Relaxed crystal structures

EuPtGe3 (I4mm), relaxed in r2SCAN:
{"group": "I4mm", "cell": {"a": 4.478, "c": 10.023}, "sites": [["Eu", "2a", 0, 0, 0], ["Pt", "2a", 0, 0, 0.3498], ["Ge", "2a", 0, 0, 0.5939], ["Ge", "4b", 0, 0.5, 0.2407]]}

Li3PtSn (R3m), relaxed in r2SCAN:
{"group": "R3m", "cell": {"a": 4.506, "c": 13.805}, "sites": [["Li", "3a", 0, 0, 0], ["Pt", "3a", 0, 0, 0.1844], ["Li", "3a", 0, 0, 0.3841], ["Li", "3a", 0, 0, 0.5825], ["Sn", "3a", 0, 0, 0.8059]]}

Li3PtPb (R3m), relaxed in r2SCAN:
{"group": "R3m", "cell": {"a": 4.594, "c": 13.793}, "sites": [["Li", "3a", 0, 0, 0], ["Pt", "3a", 0, 0, 0.1913], ["Li", "3a", 0, 0, 0.3828], ["Li", "3a", 0, 0, 0.5818], ["Pb", "3a", 0, 0, 0.801]]}

Li3PtBi (R3m), relaxed in r2SCAN:
{"group": "R3m", "cell": {"a": 4.668, "c": 13.64}, "sites": [["Li", "3a", 0, 0, 0], ["Pt", "3a", 0, 0, 0.188], ["Li", "3a", 0, 0, 0.3809], ["Li", "3a", 0, 0, 0.5788], ["Bi", "3a", 0, 0, 0.8021]]}

Li3PtTl (R3m), relaxed in r2SCAN:
{"group": "R3m", "cell": {"a": 4.525, "c": 13.762}, "sites": [["Li", "3a", 0, 0, 0], ["Pt", "3a", 0, 0, 0.2017], ["Li", "3a", 0, 0, 0.3903], ["Li", "3a", 0, 0, 0.5876], ["Tl", "3a", 0, 0, 0.7976]]}

Li3PtPb (P-6), relaxed in r2SCAN:
{"group": "P-6", "cell": {"a": 5.045, "c": 4.222}, "sites": [["Pt", "1c", "1/3", "2/3", 0], ["Pb", "1e", "2/3", "1/3", 0], ["Li", "3k", 0.3066, 0.9568, 0.5]]}

Li3PtGe (P-6), relaxed in r2SCAN:
{"group": "P-6", "cell": {"a": 4.568, "c": 4.214}, "sites": [["Pt", "1c", "1/3", "2/3", 0], ["Ge", "1e", "2/3", "1/3", 0], ["Li", "3k", 0.3316, 0.9964, 0.5]]}

RePtAl3 (P3m1), relaxed in r2SCAN:
{"group": "P3m1", "cell": {"a": 4.227, "c": 5.205}, "sites": [["Al", "1a", 0, 0, 0], ["Re", "1b", "1/3", "2/3", 0.1542], ["Al", "1b", "1/3", "2/3", 0.6414], ["Pt", "1c", "2/3", "1/3", 0.8464], ["Al", "1c", "2/3", "1/3", 0.3598]]}
